Relaxed crystal structures

BaSr2Ge3O9 (P-1), relaxed in HSE06:
{"group": "P-1", "cell": {"a": 7.128, "b": 7.129, "c": 10.094, "alpha": 70.06, "beta": 83.08, "gamma": 76.75}, "sites": [["Ba", "2i", 0.0691, 0.1983, 0.1483], ["Sr", "2i", 0.2662, 0.7439, 0.4968], ["Sr", "2i", 0.4324, 0.5672, 0.1686], ["Ge", "2i", 0.0975, 0.3459, 0.7841], ["Ge", "2i", 0.2294, 0.2231, 0.516], ["Ge", "2i", 0.4424, 0.9822, 0.8011], ["O", "2i", 0.0363, 0.3059, 0.631], ["O", "2i", 0.0976, 0.6007, 0.1074], ["O", "2i", 0.1178, 0.1469, 0.4081], ["O", "2i", 0.2298, 0.0985, 0.8824], ["O", "2i", 0.2343, 0.5291, 0.7474], ["O", "2i", 0.3539, 0.9894, 0.6394], ["O", "2i", 0.3746, 0.3977, 0.4439], ["O", "2i", 0.3789, 0.8765, 0.2386], ["O", "2i", 0.475, 0.2625, 0.0929]]}

SrGe8 (P-3m1), relaxed in HSE06:
{"group": "P-3m1", "cell": {"a": 4.041, "c": 15.231}, "sites": [["Sr", "1a", 0, 0, 0], ["Ge", "2d", "1/3", "2/3", 0.1439], ["Ge", "2d", "2/3", "1/3", 0.2043], ["Ge", "2d", "2/3", "1/3", 0.3663], ["Ge", "2c", 0, 0, 0.419]]}

SrGe8O2 (P-3m1), relaxed in HSE06:
{"group": "P-3m1", "cell": {"a": 4.008, "c": 16.537}, "sites": [["Sr", "1a", 0, 0, 0], ["O", "2d", "1/3", "2/3", 0.0699], ["Ge", "2d", "1/3", "2/3", 0.1778], ["Ge", "2d", "2/3", "1/3", 0.2276], ["Ge", "2d", "2/3", "1/3", 0.3761], ["Ge", "2c", 0, 0, 0.4257]]}

GeO2 (P-62c), relaxed in HSE06:
{"group": "P-62c", "cell": {"a": 8.068, "c": 5.576}, "sites": [["Ge", "6h", 0.4314, 0.1176, 0.25], ["O", "6g", 0.2961, 0, 0], ["O", "6h", 0.8798, 0.529, 0.25]]}

GeO2 (C2/m), relaxed in HSE06:
{"group": "C2/m", "cell": {"a": 22.458, "b": 2.861, "c": 4.458, "beta": 91.37}, "sites": [["Ge", "2a", 0, 0, 0], ["Ge", "4i", 0.5977, 0, 0.5123], ["Ge", "4i", 0.1943, 0, 0.0276], ["O", "4i", 0.5384, 0, 0.195], ["O", "4i", 0.0593, 0, 0.6972], ["O", "4i", 0.1356, 0, 0.3221], ["O", "4i", 0.6576, 0, 0.8187], ["O", "4i", 0.7352, 0, 0.2136]]}

GeO2 (P2/m), relaxed in HSE06:
{"group": "P2/m", "cell": {"a": 13.694, "b": 2.861, "c": 4.476, "beta": 91.72}, "sites": [["Ge", "1a", 0, 0, 0], ["Ge", "1e", 0.5, 0.5, 0], ["Ge", "2n", 0.1599, 0.5, 0.5151], ["Ge", "2m", 0.3181, 0, 0.033], ["O", "2n", 0.0629, 0.5, 0.1955], ["O", "2m", 0.097, 0, 0.6984], ["O", "2m", 0.222, 0, 0.3269], ["O", "2n", 0.2581, 0.5, 0.8248], ["O", "2n", 0.3843, 0.5, 0.2266], ["O", "2m", 0.4344, 0, 0.8009]]}

GeO2 (I4/m), relaxed in HSE06:
{"group": "I4/m", "cell": {"a": 9.746, "c": 2.858}, "sites": [["Ge", "8h", 0.3505, 0.1689, 0], ["O", "8h", 0.1548, 0.2059, 0], ["O", "8h", 0.5422, 0.1617, 0]]}

GeO2 (I4/m), relaxed in HSE06:
{"group": "I4/m", "cell": {"a": 16.003, "c": 2.86}, "sites": [["Ge", "8h", 0.2109, 0.1049, 0], ["Ge", "8h", 0.5885, 0.7037, 0], ["Ge", "8h", 0.905, 0.6008, 0], ["O", "8h", 0.0923, 0.127, 0], ["O", "8h", 0.7077, 0.6808, 0], ["O", "8h", 0.3288, 0.1012, 0], ["O", "8h", 0.2806, 0.9056, 0], ["O", "8h", 0.7052, 0.5282, 0], ["O", "8h", 0.9017, 0.4804, 0]]}

GeO2 (P2/m), relaxed in HSE06:
{"group": "P2/m", "cell": {"a": 18.103, "b": 2.861, "c": 4.455, "beta": 91.23}, "sites": [["Ge", "1a", 0, 0, 0], ["Ge", "1g", 0.5, 0, 0.5], ["Ge", "2n", 0.1212, 0.5, 0.5107], ["Ge", "2m", 0.2424, 0, 0.0216], ["Ge", "2n", 0.3624, 0.5, 0.5354], ["O", "2n", 0.0475, 0.5, 0.8133], ["O", "2m", 0.0737, 0, 0.3155], ["O", "2m", 0.1686, 0, 0.7056], ["O", "2n", 0.195, 0.5, 0.2079], ["O", "2n", 0.2892, 0.5, 0.8304], ["O", "2m", 0.3171, 0, 0.3274], ["O", "2m", 0.4123, 0, 0.729], ["O", "2n", 0.4506, 0.5, 0.3009]]}

GeO2 (Pmn21), relaxed in HSE06:
{"group": "Pmn2_1", "cell": {"a": 2.861, "b": 22.452, "c": 4.458}, "sites": [["Ge", "2a", 0, 0.0489, 0.469], ["Ge", "2a", 0, 0.8545, 0.4653], ["Ge", "2a", 0, 0.2569, 0.0341], ["Ge", "2a", 0, 0.6465, 0.0304], ["Ge", "2a", 0, 0.4512, 0.0299], ["O", "2a", 0, 0.9895, 0.7797], ["O", "2a", 0, 0.9132, 0.1639], ["O", "2a", 0, 0.1088, 0.1699], ["O", "2a", 0, 0.1864, 0.7844], ["O", "2a", 0, 0.784, 0.7151], ["O", "2a", 0, 0.7064, 0.3296], ["O", "2a", 0, 0.3156, 0.3357], ["O", "2a", 0, 0.3919, 0.7199], ["O", "2a", 0, 0.5872, 0.7201], ["O", "2a", 0, 0.5105, 0.3394]]}
